Relaxed surfaces of TlRh3O6 (Cmcm)

Miller indices refer to the conventional cell with roughly a = 9.2 Å, b = 5.3 Å, c = 12.5 Å. A slab's termination, or an adsorbate's site, needn't be the most stable one. Unless it was free, the lattice is the bulk crystal's, which may come from another functional.

A (001) slab with O added as an adsorbate (25 O, 12 Rh and 4 Tl atoms), relaxed in RPBE with the first 27 atoms held:
41
Lattice="5.3903 0 0 0 9.3295 0 0 0 27.9046" pbc="T T F"
Tl 1.81 0 6.344
O 3.58 0 8.349
O 0.914 1.526 8.323
O 0.914 7.804 8.323
O 3.587 3.1 8.391
O 0.888 4.665 8.351
O 3.587 6.229 8.391
Rh 0.003 0 9.349
Rh 2.695 1.563 9.348
Rh 0.001 3.11 9.291
Rh 2.681 4.665 9.289
Rh 0.001 6.22 9.291
Rh 2.695 7.766 9.348
O 1.797 0 10.308
O 4.492 1.556 10.291
O 1.785 3.126 10.296
O 4.506 4.665 10.261
O 1.785 6.203 10.296
O 4.492 7.773 10.291
Tl 0.91 4.665 12.645
Tl 3.605 0 12.759
O 1.811 0 15.144
O 4.48 1.538 15.108
O 1.797 3.108 15.114
O 4.492 4.665 15.096
O 1.797 6.221 15.114
O 4.48 7.791 15.108
Rh 2.707 1.543 16.111
Rh 0.036 3.06 16.077
Rh 2.726 4.625 16.064
Rh 5.358 6.281 16.127
Rh 2.67 7.779 16.105
Rh 5.374 9.328 16.095
O 0.893 1.514 17.015
O 0.872 7.827 17.042
O 3.584 9.325 17.041
O 3.659 3.092 17.075
O 3.556 6.233 17.068
O 1.187 4.163 17.374
O 0.524 5.329 17.833
Tl 3.722 4.732 19.244

A (001) slab (24 O, 12 Rh and 4 Tl atoms), relaxed in RPBE with the first 27 atoms held:
40
Lattice="5.3903 0 0 0 9.3295 0 0 0 27.9046" pbc="T T F"
Tl 1.81 0 6.344
O 3.58 0 8.349
O 0.914 1.526 8.323
O 0.914 7.804 8.323
O 3.587 3.1 8.391
O 0.888 4.665 8.351
O 3.587 6.229 8.391
Rh 0.003 0 9.349
Rh 2.695 1.563 9.348
Rh 0.001 3.11 9.291
Rh 2.681 4.665 9.289
Rh 0.001 6.22 9.291
Rh 2.695 7.766 9.348
O 1.797 0 10.308
O 4.492 1.556 10.291
O 1.785 3.126 10.296
O 4.506 4.665 10.261
O 1.785 6.203 10.296
O 4.492 7.773 10.291
Tl 0.91 4.665 12.645
Tl 3.605 0 12.759
O 1.811 0 15.144
O 4.48 1.538 15.108
O 1.797 3.108 15.114
O 4.492 4.665 15.096
O 1.797 6.221 15.114
O 4.48 7.791 15.108
Rh 5.377 0.001 16.115
Rh 2.696 1.555 16.114
Rh 5.389 3.102 16.057
Rh 2.699 4.664 16.056
Rh 5.39 6.229 16.055
Rh 2.696 7.775 16.113
O 0.892 1.564 17.015
O 0.892 7.765 17.014
O 3.583 0 17.051
O 3.609 3.139 17.081
O 0.885 4.665 17.053
O 3.608 6.191 17.082
Tl 4.519 4.691 19.06
